Relaxed structures: amorphous Hf51Zr40Sr9 oxide

A learned potential made each cell by melting and quenching, and DFT then relaxed it at 0 K.

A cell of the glass, with its volume free (Hf18O67Sr3Zr14), relaxed in r2SCAN+rVV10:
102
Lattice="10.9996 0 0 0 10.9996 0 0 0 10.9996" pbc="T T T"
Zr 1.002 7.195 0.206
Zr 1.508 0.022 0.482
Hf 10.223 3.201 0.678
Zr 7.283 0.602 0.783
O 2.69 1.872 0.8
O 1.058 3.892 0.881
O 10.008 7.446 0.882
O 7.046 4.806 1.241
O 5.54 9.669 1.543
O 8.689 2.072 1.573
O 3.062 10.303 1.58
O 3.329 4.422 1.692
Hf 8.42 6.354 1.66
Hf 4.302 0.881 1.824
O 9.729 4.827 1.837
O 0.161 10.95 1.925
O 2.033 7.361 1.985
O 6.119 1.878 2.203
O 8.113 10.746 2.441
O 10.99 2.599 2.743
Hf 1.948 3.17 2.666
Zr 7.162 3.458 2.837
O 7.665 7.715 2.906
Hf 3.052 5.959 2.976
Zr 9.807 0.849 3.099
O 4.793 6.921 3.06
Zr 4.314 9.026 3.197
O 2.991 1.579 3.334
O 1.017 5.018 3.333
O 8.098 5.385 3.564
O 4.945 10.883 3.605
Hf 10.067 4.621 3.816
Sr 0.731 8.436 3.854
O 5.771 4.37 3.978
Hf 7.688 9.472 3.982
O 8.778 2.913 4.088
O 9.794 9.896 4.09
O 2.97 4.149 4.289
O 2.782 9.676 4.339
Hf 6.43 6.38 4.358
O 5.924 8.511 4.641
O 2.44 6.836 4.74
O 10.395 6.403 4.862
Hf 3.483 0.47 5.009
O 7.5 0.148 5.142
O 10.371 1.057 5.126
O 4.931 2.003 5.266
O 10.92 3.83 5.554
Zr 1.467 5.316 5.57
Hf 4.438 3.955 5.705
O 8.459 8.78 5.837
O 5.332 5.752 6.047
O 7.663 6.389 6.035
Hf 9.48 2.539 6.135
Zr 9.759 10.353 6.151
O 2.294 1.42 6.335
Zr 6.425 1.258 6.387
O 7.564 3.055 6.376
O 4.659 10.63 6.504
Zr 9.575 7.028 6.704
O 2.902 4.677 6.821
O 10.925 8.747 6.762
Sr 6.393 8.406 7.139
O 8.694 0.806 7.273
O 0.548 6.04 7.3
Hf 6.989 4.871 7.419
O 5.413 3.391 7.468
O 9.11 5.062 7.562
O 0.186 0.124 7.707
O 10.489 2.625 7.975
O 2.764 8.995 7.96
Zr 1.658 1.702 8.145
O 6.062 0.674 8.274
Sr 3.51 6.615 8.271
O 8.49 7.914 8.335
Hf 4.056 10.644 8.417
Hf 10.842 4.593 8.55
O 6.023 6.269 8.577
Hf 0.904 9.332 8.589
O 3.712 1.708 8.773
O 1.605 3.549 9.034
Zr 9.61 0.931 9.146
Zr 5.688 2.379 9.341
O 7.075 3.981 9.314
O 5.172 9.232 9.258
O 2.074 0.028 9.357
O 10.949 7.582 9.387
O 10.127 10.077 9.758
O 7.958 1.532 10.088
Hf 9.112 8.352 10.123
O 2.142 5.848 10.233
O 4.655 3.969 10.312
O 9.945 4.572 10.254
O 10.992 1.606 10.533
Zr 6.1 5.434 10.472
Hf 2.682 3.928 10.725
O 1.489 9.049 10.736
O 7.662 9.739 10.776
O 7.502 7.117 10.949
O 5.372 0.996 10.976
O 4.827 6.913 10.984
Hf 5.919 8.584 10.951

A cell of the glass, with its volume free (Hf18O67Sr3Zr14), relaxed in r2SCAN+rVV10:
102
Lattice="11.0768 0 0 0 11.0768 0 0 0 11.0768" pbc="T T T"
O 4.48 3.637 0.039
Sr 2.304 2.863 0.109
O 0.005 9.095 0.086
O 3.154 0.736 0.331
Zr 5.384 7.454 0.259
Hf 1.679 7.956 0.447
O 7.385 7.045 0.563
O 7.545 4.38 0.817
O 0.951 4.744 0.763
O 5.35 10.413 0.845
O 8.313 9.525 1.018
Zr 7.319 0.269 1.134
Sr 10.92 0.332 1.163
Zr 5.964 3.169 1.338
O 2.92 9.24 1.433
Zr 8.981 5.481 1.941
O 9.656 7.419 2.021
Hf 3.872 0.124 2.212
O 1.547 7.1 2.236
O 4.914 7.229 2.201
O 7.51 2.002 2.347
O 2.027 0.73 2.651
O 10.405 4.389 2.687
O 4.899 1.823 2.778
O 5.362 4.463 2.809
Hf 1.306 5.156 2.93
O 9.563 10.707 3.03
Zr 3.248 7.977 3.222
Zr 8.893 8.834 3.168
O 2.342 3.416 3.28
O 6.795 10.644 3.258
O 7.932 5.402 3.618
Zr 6.053 6.221 3.72
O 4.189 9.853 3.687
O 3.119 5.925 3.821
O 7.142 8.05 3.794
Hf 6.921 1.398 4.172
O 10.851 1.679 4.202
Zr 1.716 1.698 4.393
Hf 4.301 3.588 4.359
O 10.554 8.707 4.489
O 0.398 5.622 4.656
O 4.777 7.675 4.751
Hf 5.951 9.419 4.763
Hf 10.316 10.871 4.928
Sr 9.727 3.777 4.954
O 2.229 8.027 5.112
O 1.302 10.786 5.092
O 8.586 1.454 5.262
O 5.845 2.642 5.337
O 5.306 5.254 5.286
O 3.536 1.715 5.371
O 8.534 9.771 5.688
O 6.377 0.155 5.788
O 3.046 4.323 5.752
Hf 0.28 7.278 5.756
Hf 3.622 6.349 5.901
O 4.355 10.251 6.349
Hf 2.386 9.722 6.41
O 0.96 2.601 6.491
O 9.608 6.93 6.596
O 6.509 8.233 6.555
Hf 4.919 1.314 6.895
Hf 8.14 0.422 7.03
O 10.282 11.015 7.01
O 1.67 6.038 7.102
O 0.923 8.577 7.34
O 3.64 8.099 7.427
Hf 8.428 8.314 7.388
Zr 2.17 3.953 7.489
O 4.147 5.675 7.834
O 1.735 11.031 7.816
O 6.726 1.619 7.93
Hf 5.422 9.274 7.882
O 3.885 2.811 8.026
Hf 0.197 1.455 8.058
O 9.264 1.818 8.154
O 7.341 10.011 8.195
O 4.645 0.039 8.635
Hf 2.659 6.909 8.824
O 0.696 3.214 9.041
O 7.951 7.192 9.042
O 9.672 8.993 8.981
Hf 0.483 9.7 9.05
O 6.757 3.953 9.089
Zr 4.786 4.306 9.232
O 2.453 4.851 9.414
Zr 7.991 2.32 9.634
O 0.296 0.474 9.827
O 9.253 4.018 9.759
O 0.823 6.93 9.79
O 5.193 8.761 9.801
O 2.348 9.116 9.772
Zr 0.13 4.981 10.092
Hf 7.728 5.488 10.082
O 5.67 5.912 10.163
Zr 3.936 10.415 10.336
O 3.347 6.987 10.81
Zr 9.129 8.169 10.847
O 9.63 6.125 10.937
O 8.816 1.031 11.048
O 6.387 1.698 10.995

A cell of the glass, with its volume free (Hf17O65Sr3Zr14), relaxed in r2SCAN+rVV10:
99
Lattice="10.9249 0 0 0 10.9249 0 0 0 10.9249" pbc="T T T"
O 10.567 6.317 0.088
O 4.846 7.329 0.13
O 2.175 8.148 0.253
O 6.606 1.275 0.387
O 9.655 3.272 0.497
Zr 6.911 7.842 0.529
Zr 1.893 10.205 0.628
O 7.145 3.9 0.651
O 4.268 2.366 0.986
Sr 2.264 3.624 1.207
O 8.368 6.263 1.527
Zr 9.92 7.835 1.502
O 1.188 0.926 1.574
Hf 8.051 2.297 1.568
O 3.745 9.898 1.56
O 9.554 0.95 1.84
O 2.643 5.998 1.805
Hf 3.72 7.698 1.815
Zr 4.997 0.693 1.9
O 0.315 9.343 1.949
O 8.163 8.802 2.003
O 5.764 7.752 2.322
O 10.682 6.46 2.835
O 6.606 2.063 2.932
O 8.918 3.431 3.248
O 6.083 10.428 3.189
Zr 10.794 10.921 3.201
Hf 8.716 5.698 3.503
O 3.99 1.086 3.593
O 1.112 3.975 3.58
Zr 1.646 6.011 3.64
O 2.84 7.854 3.627
Zr 7.018 8.634 3.722
O 6.863 5.012 4.004
O 3.455 5.106 4.272
O 8.604 7.481 4.291
O 0.653 1.429 4.638
Hf 7.255 3.053 4.576
O 9.343 10.571 4.568
Hf 10.514 3.281 4.704
O 1.108 9.747 4.742
Zr 5.161 0.151 4.936
O 5.908 7.331 4.867
Sr 2.924 2.836 5.037
O 9.713 5.063 5.109
O 5.308 3.367 5.241
Hf 5.122 5.467 5.163
O 1.25 6.835 5.505
Hf 2.526 8.382 5.548
O 4.322 9.387 5.472
O 6.693 1.334 5.643
O 6.871 9.667 5.638
O 9.032 2.132 5.653
Hf 0.798 0.106 6.257
Zr 8.289 0.081 6.295
O 3.953 6.914 6.392
Sr 9.872 7.054 6.431
O 4.337 1.294 6.528
O 7.442 3.95 6.539
O 0.037 3.499 6.723
Hf 5.721 8.209 6.722
O 7.459 7.072 7.004
O 2.249 9.864 7.078
Hf 5.831 2.701 7.225
O 5.28 4.868 7.227
O 2.906 3.877 7.331
O 10.126 10.576 7.289
O 1.794 1.426 7.468
Zr 9.021 3.151 7.601
O 7.637 1.503 7.873
O 4.975 9.776 8.028
Zr 3.46 0.34 8.104
Hf 3.591 5.575 8.222
O 7.862 9.836 8.161
Hf 6.936 5.659 8.263
Hf 1.261 3.245 8.372
O 5.364 7.128 8.501
O 9.004 5.01 8.638
O 10.82 8.026 8.573
O 2.813 7.44 8.741
O 6.767 3.613 8.932
O 5.157 1.577 9.021
O 10.274 2.377 8.953
O 1.522 5.197 9.08
Hf 9.662 9.629 9.195
Hf 6.916 0.239 9.474
Zr 4.275 8.581 9.644
Hf 1.093 7.026 9.756
O 4.289 4.577 9.853
O 3.185 10.411 9.915
O 8.826 0.418 10.132
O 1.508 2.403 10.202
O 7.26 6.251 10.161
O 0.366 10.496 10.162
Hf 5.534 3.18 10.525
O 6.169 9.508 10.466
O 8.945 8.418 10.611
Zr 10.632 1.483 10.809
Zr 8.869 5.077 10.767

A cell of the glass, with its volume free (Hf18O67Sr3Zr14), relaxed in r2SCAN+rVV10:
102
Lattice="10.8844 0 0 0 10.8844 0 0 0 10.8844" pbc="T T T"
O 7.338 1.175 0.172
O 6.813 4.009 0.441
O 4.459 5.573 0.598
O 10.617 7.414 0.796
O 3.056 8.503 0.764
O 8.314 9.379 0.786
Hf 9.141 0.541 0.901
O 1.884 6.029 1.002
O 1.62 1.107 1.322
O 5.951 9.574 1.33
O 3.054 3.162 1.667
O 10.421 4.931 1.714
O 6.889 6.877 1.705
Sr 6.041 2.371 2.026
Zr 3.302 5.05 2.167
Zr 4.382 8.788 2.268
O 8.772 1.96 2.451
Hf 0.341 6.63 2.619
Zr 7.747 8.676 2.682
O 9.666 10.496 2.848
O 4.093 6.824 3.012
Zr 9.366 3.808 3.126
Hf 2.136 1.797 3.15
O 7.565 4.557 3.171
O 4.87 4.358 3.416
O 9.801 7.932 3.379
Hf 6.169 6.001 3.459
O 1.659 8.05 3.5
O 0.487 2.989 3.627
O 4.02 10.042 3.648
O 4.198 1.648 3.672
O 1.93 5.47 3.733
O 5.964 8.247 3.69
O 7.178 10.404 3.734
Zr 0.248 9.576 4.064
O 1.558 0.194 4.176
Hf 8.657 0.847 4.284
O 10.312 5.453 4.296
O 7.74 6.972 4.314
O 6.642 1.94 4.448
Hf 5.4 0.246 4.699
Zr 2.959 7.02 4.854
O 2.545 3.018 4.995
O 9.119 2.761 5.071
Zr 4.672 3.149 5.156
Hf 0.95 4.252 5.25
O 5.103 6.455 5.361
O 10.135 10.727 5.426
Hf 9.412 6.975 5.46
O 0.171 8.16 5.725
Hf 6.535 8.047 5.788
O 6.392 4.047 6.09
O 5.342 9.649 6.059
O 8.412 8.734 6.151
O 7.767 0.542 6.254
O 1.956 5.851 6.309
O 2.732 8.349 6.333
O 4.889 1.498 6.371
Sr 1.437 0.946 6.599
Zr 7.63 2.565 6.576
O 4.026 4.339 6.711
O 7.667 6.343 6.76
O 10.283 5.962 6.978
O 0.947 3.451 7.189
Hf 5.584 5.555 7.336
Hf 9.178 10.299 7.312
Zr 0.982 7.544 7.595
O 5.599 7.626 7.566
O 10.02 1.169 7.73
Zr 4.137 9.112 7.71
O 3.251 0.034 7.857
O 8.826 3.567 7.954
Zr 2.595 4.517 8.154
O 10.801 9.199 8.23
Hf 8.748 5.736 8.393
O 6.593 2.151 8.482
Hf 4.711 1.263 8.606
O 4.15 5.754 8.811
Hf 10.677 2.665 8.879
O 6.824 5.003 8.925
O 2.64 8.325 8.904
O 5.479 10.228 8.948
O 3.556 2.955 8.974
O 8.255 9.757 9.039
O 1.664 6.102 9.172
O 10.29 6.903 9.195
O 1.274 1.411 9.325
O 7.848 7.277 9.932
Hf 7.752 2.942 9.96
O 1.198 3.853 10.042
O 9.382 4.598 10.036
Zr 9.673 8.623 10.174
O 5.241 7.701 10.273
Zr 6.59 9.231 10.285
Sr 1.939 10.2 10.327
Hf 3.263 6.949 10.369
O 3.995 1.03 10.519
O 9.59 2.082 10.486
Hf 0.153 5.577 10.665
Hf 2.464 2.291 10.753
Zr 6.396 5.965 10.783
O 10.517 10.293 10.856

A cell of the glass, with its volume free (Hf18O67Sr3Zr14), relaxed in r2SCAN+rVV10:
102
Lattice="10.8636 0 0 0 10.8636 0 0 0 10.8636" pbc="T T T"
O 2.363 6.117 0.071
O 6.802 5.925 0.246
O 3.669 3.345 0.297
Hf 8.71 9.295 0.323
O 8.583 2.947 0.519
O 8.037 0.217 0.93
O 5.761 1.258 0.867
Hf 5.846 7.577 0.916
Zr 2.761 10.394 0.851
O 0.381 3.357 1.018
Zr 2.083 4.345 1.044
O 4.928 9.602 0.957
Sr 0.336 6.912 1.16
Hf 8.024 4.81 1.397
O 0.895 10.778 1.684
Zr 4.635 2.615 1.838
O 6.119 3.995 1.989
O 9.85 8.696 2.031
O 7.287 8.751 1.97
Sr 9.958 1.615 2.161
O 2.34 8.717 2.173
Hf 6.303 10.623 2.18
O 3.336 0.96 2.254
O 4.583 6.863 2.339
O 9.492 5.772 2.654
O 3.46 3.95 2.839
O 1.364 5.305 2.77
O 7.088 6.25 2.772
O 8.423 3.388 3.308
Zr 8.547 7.579 3.338
Zr 0.743 9.582 3.293
O 5.616 1.396 3.504
Hf 5.455 5.298 3.539
O 7.862 0.468 3.599
O 4.772 9.646 3.593
Hf 3.495 7.943 3.704
Hf 3.918 0.5 4.192
O 10.608 0.394 4.262
O 1.508 7.807 4.331
O 0.365 3.158 4.399
Hf 2.148 4.366 4.362
Zr 9.67 4.573 4.47
O 3.666 5.975 4.476
O 10.12 8.724 4.538
Hf 7.234 2.332 4.689
O 5.553 3.63 4.71
O 2.145 10.444 4.725
O 7.625 8.687 4.8
O 2.825 2.272 4.945
Zr 8.889 10.342 5.048
O 6.146 6.348 5.246
O 9.111 6.484 5.162
Zr 1.011 1.462 5.621
O 0.66 5.453 5.725
O 8.355 3.828 5.809
Hf 0.167 7.42 5.828
O 3.818 8.172 5.766
O 8.415 1.185 5.984
O 4.299 0.498 6.191
O 3.062 4.47 6.259
Hf 4.435 6.205 6.448
Hf 4.437 2.825 6.516
Zr 7.468 7.426 6.514
O 6.39 2.247 6.721
Zr 3.014 9.776 6.758
O 9.952 10.341 6.981
O 0.989 2.809 7.091
O 1.288 8.603 7.087
O 5.477 4.578 7.287
O 7.286 9.398 7.337
O 1.707 0.41 7.362
O 9.586 7.768 7.42
O 5.724 7.417 7.619
Hf 7.385 3.793 7.681
Zr 1.444 4.743 7.746
Zr 8.299 0.357 7.9
O 7.858 5.814 7.889
O 3.154 6.128 8.083
O 3.616 2.76 8.261
O 10.126 4.421 8.305
O 3.782 9.202 8.489
O 0.718 6.564 8.626
Hf 10.748 9.145 8.593
O 8.573 2.231 8.725
Zr 5.811 9.102 8.85
Hf 1.964 1.768 8.911
Hf 9.537 6.23 8.964
O 6.601 0.224 9.143
O 6.519 3.417 9.53
Hf 2.673 7.505 9.476
O 9.322 10.324 9.495
O 1.469 3.82 9.579
Sr 4.792 4.935 9.689
O 0.175 1.505 9.751
Hf 10.246 3.262 10.037
O 1.463 9.021 10.031
O 2.964 0.62 10.146
O 9.858 7.946 10.115
O 4.604 7.495 10.18
O 7.112 8.507 10.265
Zr 7.167 1.777 10.401
O 9.493 5.299 10.769

A cell of the glass, with its volume free (Hf17O64Sr4Zr13), relaxed in r2SCAN+rVV10:
98
Lattice="10.8771 0 0 0 10.8771 0 0 0 10.8771" pbc="T T T"
Zr 9.491 8.71 0.004
Hf 9.185 3.4 0.094
O 2.858 4.098 0.086
Hf 0.886 0.746 0.154
Hf 6.037 8.273 0.216
O 7.709 9.454 0.191
O 5.031 6.218 0.27
O 3.11 1.088 0.47
O 4.074 8.725 0.63
O 1.776 9.806 0.726
O 7.462 4.517 0.842
O 5.286 2.392 1.052
O 1.832 6.783 1.194
O 9.431 6.948 1.154
O 8.093 2.103 1.373
Hf 3.418 5.431 1.565
Hf 0.096 5.674 1.694
O 5.786 10.59 1.725
O 0.343 1.388 1.89
O 9.847 9.237 1.975
O 10.166 3.851 2.07
Hf 2.585 8.508 2.054
O 6.539 7.907 2.24
Zr 4.195 1.074 2.327
Hf 6.725 3.302 2.285
O 1.803 4.613 2.618
O 5.043 4.606 2.603
Sr 9.21 0.524 2.8
O 3.923 7.037 2.813
Zr 8.729 7.841 2.972
Zr 0.866 2.8 3.205
O 3.757 10.023 3.177
O 2.677 1.843 3.342
O 7.683 5.926 3.496
Zr 5.856 9.562 3.474
O 5.7 1.793 3.582
Zr 5.656 6.29 3.65
O 10.234 6.34 3.558
O 1.387 8.525 3.669
O 7.861 9.656 3.714
O 7.665 3.364 4.122
O 0.128 1.197 4.431
O 5.996 7.953 4.802
Sr 2.046 10.608 4.79
Hf 8.877 4.944 4.89
O 10.789 3.618 4.958
Zr 0.426 7.483 5.082
O 9.454 8.413 5.058
O 8.541 0.926 5.184
Zr 6.741 1.867 5.335
O 6.187 10.623 5.379
O 5.024 5.686 5.55
O 2.073 6.364 5.769
Hf 8.244 9.851 5.841
O 10.369 5.848 6.053
Hf 10.251 1.68 6.189
O 2.882 3.378 6.166
O 7.823 6.05 6.159
Zr 1.124 4.592 6.373
O 3.799 0.366 6.518
O 8.704 3.156 6.586
O 1.025 8.682 6.65
O 5.925 3.142 6.669
Hf 6.186 7.122 6.7
O 1.051 0.598 6.787
Zr 4.441 4.463 7.062
O 4.438 8.355 7.058
O 9.65 10.634 7.12
O 7.11 8.882 7.209
Hf 2.605 1.604 7.528
Zr 2.689 7.467 7.492
Zr 5.402 10.378 7.464
O 6.846 0.95 7.586
O 0.655 2.977 7.64
O 6.024 5.636 8.083
Hf 7.496 2.941 8.188
O 0.927 5.552 8.196
O 3.485 5.832 8.169
Sr 9.399 6.304 8.231
Hf 0.364 9.919 8.256
O 3.06 3.246 8.668
O 2.269 8.859 8.935
O 4.315 0.902 9.01
O 10.273 8.314 9.023
O 1.78 0.459 9.143
O 8.317 4.474 9.306
O 5.802 3.38 9.443
Hf 1.257 4.083 9.508
O 5.368 9.536 9.486
O 8.542 2.015 9.586
O 7.368 7.145 10.009
Hf 6.517 5.357 10.082
Zr 3.383 10.05 10.114
O 10.348 10.532 10.189
O 0.224 2.564 10.344
Hf 4.132 2.587 10.258
Sr 6.879 0.668 10.567
O 10.703 5.029 10.646
